Relaxed surfaces of InGa3P4 (P-43m)

Miller indices refer to the conventional cell with roughly a = 5.6 Å. A slab's termination, or an adsorbate's site, needn't be the most stable one. Unless it was free, the lattice is the bulk crystal's, which may come from another functional.

A (210) slab (30 Ga, 10 In and 40 P atoms), relaxed in r2SCAN+rVV10:
80
Lattice="11.0999 0 0 0 12.41 0 0 0 26.75" pbc="T T F"
P 9.991 5.748 7.494
P 3.506 5.168 7.645
P 1.087 11.959 7.676
Ga 1.046 4.964 7.768
Ga 1.956 9.832 7.975
P 7.637 11.156 8.055
In 11.098 7.938 8.242
In 4.89 7.073 8.495
P 7.176 3.043 8.566
Ga 2.506 0.945 8.805
Ga 8.144 0.94 8.864
P 4.066 9.399 8.98
P 9.241 9.81 9.016
P 1.555 3.067 9.108
Ga 8.565 4.891 9.364
Ga 5.748 11.042 9.636
Ga 11.001 11.291 9.677
Ga 2.835 4.933 9.911
P 6.956 6.724 10.045
P 4.291 0.481 10.218
P 1.355 6.847 10.362
P 9.722 0.614 10.51
In 5.758 2.558 10.636
Ga 8.177 8.7 10.836
Ga 2.785 8.651 10.902
In 0.011 2.591 11.02
P 1.455 10.577 11.358
P 9.644 4.523 11.473
P 4.261 4.365 11.64
P 6.94 10.557 11.613
Ga 5.69 6.201 12.045
Ga 2.842 12.368 12.118
Ga 11.09 6.244 12.168
Ga 8.304 0.005 12.281
P 4.17 7.955 12.66
P 9.578 8.008 12.651
P 6.97 1.877 12.794
P 1.537 1.809 12.859
In 11.026 9.957 13.241
Ga 8.379 3.741 13.305
Ga 2.829 3.705 13.445
In 5.476 9.899 13.509
P 7.087 5.637 13.891
P 1.42 5.569 13.956
P 4.028 11.848 14.099
P 9.72 11.901 14.09
Ga 2.754 7.442 14.469
Ga 5.54 1.202 14.582
Ga 8.392 7.489 14.632
Ga 0.14 1.245 14.705
P 9.811 3.081 15.11
P 1.39 9.299 15.137
P 4.095 2.923 15.277
P 7.004 9.279 15.392
In 5.561 4.855 15.73
Ga 8.335 11.205 15.848
Ga 2.627 11.156 15.914
In 0.208 4.888 16.114
P 4.172 6.832 16.24
P 6.905 0.599 16.388
P 9.841 6.965 16.532
P 1.407 0.722 16.705
Ga 8.385 2.513 16.839
Ga 5.451 8.565 17.073
Ga 0.198 8.814 17.114
Ga 3.015 2.555 17.386
P 7.105 4.379 17.642
P 3.691 10.047 17.734
P 9.616 10.457 17.77
Ga 2.594 6.506 17.886
Ga 8.056 6.501 17.945
P 1.626 4.403 18.184
In 10.44 0.373 18.255
In 5.549 11.918 18.508
P 2.087 8.7 18.695
Ga 7.506 10.024 18.776
Ga 6.596 2.482 18.982
P 9.056 2.278 19.105
P 6.637 7.897 19.074
P 4.442 1.698 19.256

A (110) slab (15 Ga, 5 In and 20 P atoms), relaxed in r2SCAN+rVV10 with the first 16 atoms held:
40
Lattice="5.5499 0 0 0 7.8488 0 0 0 32.0807" pbc="T T F"
Ga 0 0 13.138
P 4.105 1.881 13.138
In 0 3.924 13.138
P 4.105 5.968 13.138
P 1.445 0 15.019
Ga 2.775 1.962 15.1
Ga 2.775 5.887 15.1
P 1.445 3.924 15.181
In 0 0 17.062
P 4.105 2.043 17.062
Ga 0 3.924 17.062
P 4.105 5.806 17.062
P 1.445 3.924 18.943
Ga 2.775 1.962 19.024
Ga 2.775 5.887 19.024
P 1.445 0 19.105
P 1.451 0 6.93
P 1.2 3.924 7.105
Ga 2.399 2 7.682
Ga 2.399 5.849 7.682
In 0.022 0 9.049
P 4.122 2.046 9.25
Ga 0.01 3.924 9.165
P 4.122 5.803 9.25
P 1.444 3.924 11.084
P 1.398 0 11.209
Ga 2.76 1.945 11.203
Ga 2.76 5.904 11.203
Ga 5.541 0 20.974
P 4.087 1.881 20.996
In 5.542 3.924 20.975
P 4.087 5.968 20.996
P 1.448 0 22.875
Ga 2.786 1.955 23.007
P 1.453 3.924 23.039
Ga 2.786 5.894 23.007
Ga 5.156 3.924 24.453
In 5.179 0 24.569
P 3.929 2.076 25.083
P 3.929 5.773 25.083
